Relaxed structures from a DFT study of the reaction SiH3CH3(g) → SiH2CH3* + H* (dissociative adsorption) at two neighbouring top atoms (bare C and bare C) on otherwise H-covered 4H-SiC(000-1)

They can include metastable forms and reference structures, such as a clean host or a free molecule. Learned potentials proposed many of the starting structures, and made any amorphous part.

A slab (C49H28Si49, net moment 2 μB), relaxed in r2SCAN+rVV10 with the first 36 atoms held:
126
Lattice="10.6518 0 0 -5.3259 9.2247 0 0 0 27.5" pbc="T T F"
H 3.551 0 6
H 8.877 0 6
H 0.888 1.538 6
H 6.213 1.538 6
H -1.775 3.075 6
H 3.551 3.075 6
H 0.888 4.612 6
H 6.213 4.612 6
H -1.775 6.15 6
H 3.551 6.15 6
H -4.438 7.687 6
H 0.888 7.687 6
Si 3.551 0 7.49
Si 8.877 0 7.49
Si 0.888 1.538 7.49
Si 6.213 1.538 7.49
Si -1.775 3.075 7.49
Si 3.551 3.075 7.49
Si 0.888 4.612 7.49
Si 6.213 4.612 7.49
Si -1.775 6.15 7.49
Si 3.551 6.15 7.49
Si -4.438 7.687 7.49
Si 0.888 7.687 7.49
C 0 0 8.117
C 5.326 0 8.117
C 2.663 1.538 8.117
C 7.989 1.538 8.117
C 0 3.075 8.117
C 5.326 3.075 8.117
C -2.663 4.612 8.117
C 2.663 4.612 8.117
C 0 6.15 8.117
C 5.326 6.15 8.117
C -2.663 7.687 8.117
C 2.663 7.687 8.117
Si 0 0 10.007
Si 5.325 0 10.008
Si 2.664 1.538 10.009
Si 7.99 1.538 10.007
Si 0 3.076 10.007
Si 5.325 3.075 10.008
Si -2.663 4.612 10.007
Si 2.663 4.612 10.008
Si 5.326 6.149 10.007
Si 0 6.151 10.007
Si -2.663 7.687 10.008
Si 2.663 7.688 10.007
C 3.55 -0.001 10.644
C 8.877 0 10.642
C 0.887 1.538 10.64
C 6.215 1.537 10.639
C -1.775 3.075 10.642
C 3.55 3.076 10.644
C 0.887 4.613 10.641
C 6.214 4.612 10.641
C -1.776 6.149 10.64
C 3.55 6.151 10.641
C 0.888 7.688 10.641
C 6.213 7.687 10.641
Si 8.877 0 12.527
Si 0.882 1.538 12.523
Si 6.221 1.538 12.522
Si -1.775 3.075 12.526
Si 3.55 3.079 12.532
Si 0.885 4.615 12.525
Si 6.217 4.614 12.525
Si -1.776 6.146 12.523
Si 3.55 6.153 12.525
Si 0.891 7.686 12.525
Si 6.211 7.685 12.524
Si -1.776 9.221 12.531
C 1.767 0.001 13.147
C 4.447 1.538 13.136
C 1.767 3.075 13.149
C 4.442 4.621 13.149
C -0.883 7.679 13.147
C 7.102 -0.001 13.156
C 9.762 1.538 13.157
C 7.102 3.076 13.156
C -0.889 4.612 13.155
C 1.777 6.149 13.156
C -3.549 6.152 13.155
C 4.437 7.688 13.157
Si 9.76 1.538 15.048
Si 7.102 3.077 15.048
Si -0.889 4.611 15.046
Si 1.778 6.147 15.049
Si -3.548 6.152 15.047
Si 4.437 7.688 15.049
Si 1.776 9.223 15.048
Si 1.761 0.001 15.051
Si 4.454 1.539 15.054
Si 1.762 3.075 15.054
Si 4.446 4.626 15.055
Si -0.879 7.672 15.051
C 3.551 3.077 15.493
C -1.775 9.221 15.485
C 8.876 0 15.644
C -1.776 3.075 15.644
C 0.883 4.615 15.644
C 6.219 4.616 15.645
C -1.776 6.146 15.647
C 3.55 6.153 15.649
C 0.892 7.685 15.647
C 6.212 7.686 15.647
C 0.881 1.538 15.651
C 6.222 1.537 15.65
H 8.876 0 16.745
H -1.776 3.077 16.744
H 0.88 4.617 16.744
H 6.222 4.617 16.744
H -1.777 6.143 16.747
H 3.548 6.153 16.75
H 0.894 7.684 16.747
H 6.211 7.683 16.747
H 0.875 1.539 16.752
H 6.224 1.54 16.751
H 3.269 0.924 17.823
H 2.528 3.9 18.321
H 4.896 3.441 18.409
C 3.233 1.262 18.862
Si 3.576 3.092 18.996
H 2.247 1.023 19.264
H 3.972 0.691 19.429
H 3.601 3.5 20.427

A slab (C49H28Si49, net moment 2 μB), relaxed in r2SCAN+rVV10 with the first 36 atoms held:
126
Lattice="10.6518 0 0 -5.3259 9.2247 0 0 0 27.5" pbc="T T F"
H 3.551 0 6
H 8.877 0 6
H 0.888 1.538 6
H 6.213 1.538 6
H -1.775 3.075 6
H 3.551 3.075 6
H 0.888 4.612 6
H 6.213 4.612 6
H -1.775 6.15 6
H 3.551 6.15 6
H -4.438 7.687 6
H 0.888 7.687 6
Si 3.551 0 7.49
Si 8.877 0 7.49
Si 0.888 1.538 7.49
Si 6.213 1.538 7.49
Si -1.775 3.075 7.49
Si 3.551 3.075 7.49
Si 0.888 4.612 7.49
Si 6.213 4.612 7.49
Si -1.775 6.15 7.49
Si 3.551 6.15 7.49
Si -4.438 7.687 7.49
Si 0.888 7.687 7.49
C 0 0 8.117
C 5.326 0 8.117
C 2.663 1.538 8.117
C 7.989 1.538 8.117
C 0 3.075 8.117
C 5.326 3.075 8.117
C -2.663 4.612 8.117
C 2.663 4.612 8.117
C 0 6.15 8.117
C 5.326 6.15 8.117
C -2.663 7.687 8.117
C 2.663 7.687 8.117
Si 0 0 10.007
Si 5.325 0 10.008
Si 2.664 1.538 10.009
Si 7.99 1.537 10.007
Si 0 3.076 10.007
Si 5.325 3.075 10.008
Si -2.663 4.612 10.007
Si 2.663 4.612 10.008
Si 5.326 6.149 10.007
Si 0 6.15 10.007
Si -2.663 7.687 10.008
Si 2.663 7.688 10.007
C 3.55 -0.001 10.644
C 8.877 0 10.642
C 0.887 1.537 10.64
C 6.215 1.537 10.639
C -1.775 3.075 10.642
C 3.55 3.076 10.644
C 0.887 4.613 10.641
C 6.214 4.612 10.641
C -1.776 6.149 10.64
C 3.55 6.151 10.641
C 0.888 7.687 10.641
C 6.213 7.687 10.641
Si 8.876 0 12.526
Si 0.882 1.537 12.523
Si 6.22 1.537 12.522
Si -1.776 3.075 12.526
Si 3.55 3.079 12.532
Si 0.885 4.614 12.525
Si 6.217 4.614 12.524
Si -1.776 6.146 12.523
Si 3.55 6.153 12.524
Si 0.891 7.686 12.525
Si 6.211 7.686 12.525
Si -1.776 9.221 12.532
C 1.767 0 13.149
C 4.447 1.537 13.138
C 1.767 3.074 13.149
C 4.443 4.621 13.148
C -0.883 7.678 13.148
C 9.761 1.537 13.157
C 7.102 3.076 13.155
C -0.889 4.611 13.156
C 1.777 6.149 13.157
C -3.549 6.151 13.155
C 4.437 7.688 13.157
C 1.776 9.224 13.156
Si 9.76 1.538 15.048
Si 7.101 3.076 15.047
Si -0.889 4.611 15.047
Si 1.777 6.147 15.049
Si -3.548 6.152 15.046
Si 4.437 7.688 15.049
Si 1.776 9.223 15.048
Si 1.762 0.001 15.053
Si 4.452 1.537 15.056
Si 1.762 3.074 15.054
Si 4.446 4.626 15.054
Si -0.88 7.673 15.052
C 3.551 3.078 15.491
C -1.775 9.22 15.489
C 8.876 0 15.644
C 6.222 1.538 15.65
C 8.875 3.075 15.643
C 0.884 4.614 15.646
C 6.219 4.616 15.644
C -1.776 6.145 15.647
C 3.55 6.153 15.649
C 0.892 7.685 15.647
C 6.211 7.685 15.647
C 0.881 1.538 15.651
H 8.876 0.001 16.745
H 6.223 1.539 16.75
H 8.871 3.075 16.744
H 0.881 4.616 16.746
H 6.223 4.617 16.744
H -1.777 6.143 16.747
H 3.549 6.154 16.75
H 0.893 7.685 16.748
H 6.211 7.683 16.747
H 0.879 1.539 16.751
H 3.482 1.408 18.124
H 4.898 3.355 18.374
H 2.496 3.605 18.368
Si 3.618 2.727 18.791
C 3.594 2.513 20.652
H 4.421 1.883 20.983
H 2.664 2.046 20.978
H 3.682 3.476 21.158

A slab (C49H28Si49, net moment 2 μB), relaxed in r2SCAN+rVV10 with the first 36 atoms held:
126
Lattice="10.6518 0 0 -5.3259 9.2247 0 0 0 27.5" pbc="T T F"
H 3.551 0 6
H 8.877 0 6
H 0.888 1.538 6
H 6.213 1.538 6
H -1.775 3.075 6
H 3.551 3.075 6
H 0.888 4.612 6
H 6.213 4.612 6
H -1.775 6.15 6
H 3.551 6.15 6
H -4.438 7.687 6
H 0.888 7.687 6
Si 3.551 0 7.49
Si 8.877 0 7.49
Si 0.888 1.538 7.49
Si 6.213 1.538 7.49
Si -1.775 3.075 7.49
Si 3.551 3.075 7.49
Si 0.888 4.612 7.49
Si 6.213 4.612 7.49
Si -1.775 6.15 7.49
Si 3.551 6.15 7.49
Si -4.438 7.687 7.49
Si 0.888 7.687 7.49
C 0 0 8.117
C 5.326 0 8.117
C 2.663 1.538 8.117
C 7.989 1.538 8.117
C 0 3.075 8.117
C 5.326 3.075 8.117
C -2.663 4.612 8.117
C 2.663 4.612 8.117
C 0 6.15 8.117
C 5.326 6.15 8.117
C -2.663 7.687 8.117
C 2.663 7.687 8.117
Si 0 0.001 10.007
Si 5.325 0 10.008
Si 2.664 1.537 10.009
Si 7.989 1.537 10.006
Si 0 3.076 10.007
Si 5.325 3.075 10.008
Si 2.663 4.613 10.008
Si 7.988 4.612 10.007
Si 0 6.149 10.007
Si 5.326 6.149 10.007
Si -2.662 7.689 10.008
Si 2.664 7.687 10.007
C 3.551 0.001 10.646
C 8.877 0 10.641
C 0.888 1.539 10.642
C 6.214 1.538 10.641
C -1.776 3.075 10.64
C 3.55 3.076 10.643
C 0.888 4.612 10.643
C 6.212 4.612 10.644
C -1.776 6.149 10.638
C 3.551 6.148 10.644
C -4.439 7.687 10.639
C 0.889 7.687 10.639
Si 3.55 0 12.534
Si 8.877 0 12.523
Si 0.886 1.54 12.526
Si 6.218 1.54 12.524
Si -1.775 3.075 12.522
Si 3.549 3.079 12.528
Si 0.889 4.612 12.528
Si 6.212 4.612 12.529
Si -1.775 6.147 12.52
Si 3.551 6.148 12.529
Si 0.891 7.686 12.521
Si 6.21 7.686 12.521
C 1.766 0 13.145
C -0.883 7.68 13.144
C 7.101 -0.001 13.152
C 4.442 1.547 13.15
C 9.762 1.538 13.152
C 1.778 3.074 13.165
C 7.103 3.076 13.153
C -0.889 4.611 13.151
C 4.436 4.61 13.168
C -3.55 6.152 13.151
C 1.776 6.15 13.154
C 4.438 7.686 13.154
Si 9.761 1.538 15.042
Si 7.105 3.077 15.044
Si -0.888 4.611 15.04
Si -3.549 6.152 15.04
Si 1.776 6.15 15.043
Si -0.88 7.676 15.047
Si 4.437 7.686 15.044
Si -3.566 9.223 15.048
Si 1.775 9.224 15.042
Si 4.447 1.551 15.054
Si 1.778 3.074 15.062
Si 4.438 4.609 15.066
C 3.55 0.001 15.478
C 8.876 -0.001 15.639
C 0.882 1.537 15.644
C 6.221 1.538 15.64
C -1.774 3.075 15.641
C 0.885 4.617 15.635
C 6.219 4.615 15.638
C -1.776 6.146 15.642
C 3.549 6.151 15.644
C 0.891 7.687 15.644
C 6.211 7.684 15.644
C 3.55 3.071 15.714
H 8.875 0.001 16.74
H 0.859 1.537 16.744
H 6.24 1.541 16.74
H -1.772 3.077 16.741
H 0.87 4.628 16.735
H 6.242 4.624 16.737
H -1.778 6.143 16.742
H 3.542 6.167 16.744
H 0.895 7.685 16.745
H 6.21 7.678 16.745
Si 3.554 2.999 17.593
H 5.082 3.223 17.914
H 2.056 3.29 17.944
H 2.643 0.749 18.24
H 4.417 0.72 18.228
H 3.618 4.375 18.351
C 3.541 1.317 18.484
H 3.551 1.513 19.559
